Relaxed point defects in Zr3C2N (P-3m1)

Each is one defect in a periodic cell, named by the atoms that it adds and removes. Nearby atoms may have rearranged, and its site needn't be the most stable one. Unless it was free, the lattice is the bulk crystal's, which may come from another functional.

One interstitial As atom (AsC24N12Zr36), relaxed in r2SCAN with the lattice free:
73
Lattice="-3.3214 -5.7528 8.2034 -6.6427 0 -8.2034 3.3214 -5.7528 -8.2034" pbc="T T T"
N -3.314 -5.8 -12.221
Zr -3.262 -7.644 -10.956
Zr -5.019 -4.826 -10.822
Zr -1.602 -4.813 -10.822
C -4.961 -6.707 -9.637
C -1.62 -6.717 -9.607
C -3.314 -3.833 -9.59
Zr -4.758 -8.513 -8.376
Zr 0.004 -5.76 -8.227
Zr -3.282 -5.723 -8.193
Zr -4.967 -2.916 -8.193
Zr -1.693 -2.86 -8.193
As -6.635 -9.586 -7.158
C -4.982 -10.539 -6.756
C -6.637 -7.677 -6.756
C -3.293 -7.658 -6.812
C 0.028 -7.661 -6.799
C -4.977 -4.815 -6.796
C -1.632 -4.782 -6.796
C 1.676 -4.789 -6.756
C -6.637 -1.939 -6.812
C -3.333 -1.902 -6.796
Zr -3.273 -9.574 -5.512
Zr 1.658 -6.751 -5.512
Zr -4.951 -6.681 -5.509
Zr -1.646 -6.705 -5.513
Zr -6.635 -3.842 -5.513
Zr -3.314 -3.833 -5.5
Zr -0.029 -3.826 -5.509
Zr -4.962 -0.992 -5.509
Zr -6.635 -9.586 -4.825
N -1.654 -8.619 -4.133
N -6.636 -5.758 -4.114
N -3.306 -5.751 -4.129
N 0.013 -5.748 -4.114
N -8.288 -2.878 -4.133
N -4.979 -2.881 -4.129
N -1.657 -2.867 -4.129
N -4.932 -8.603 -4.018
N 1.626 -2.85 -4.018
Zr -3.361 -7.636 -2.752
Zr 0.003 -1.973 -2.752
Zr -1.645 -10.55 -2.741
Zr -0.001 -7.673 -2.741
Zr -8.296 -4.782 -2.741
Zr -4.976 -4.769 -2.725
Zr -1.672 -4.804 -2.725
Zr -3.294 -1.926 -2.725
Zr -6.643 -7.613 -2.618
C 0.007 -9.586 -1.559
C -3.323 -9.575 -1.433
C -8.301 -6.722 -1.433
C -4.985 -6.677 -1.404
C -1.669 -6.684 -1.447
C -0.016 -3.858 -1.404
C -6.605 -3.833 -1.447
C -3.314 -3.833 -1.436
C -1.668 -0.983 -1.447
Zr -1.86 -8.497 -0.172
Zr -0.002 -0.242 -0.172
Zr -6.626 -5.749 -0.023
Zr -3.346 -5.717 -0.02
Zr 0.001 -5.743 -0.023
Zr -4.93 -2.864 -0.02
Zr -1.667 -2.919 -0.02
C -3.334 -7.655 1.391
C -4.992 -4.777 1.405
C -1.657 -4.814 1.405
Zr -4.982 -6.705 2.691
Zr -1.684 -6.68 2.692
Zr -3.314 -3.833 2.679
N -3.321 -5.756 4.07
N -6.641 -5.747 4.09
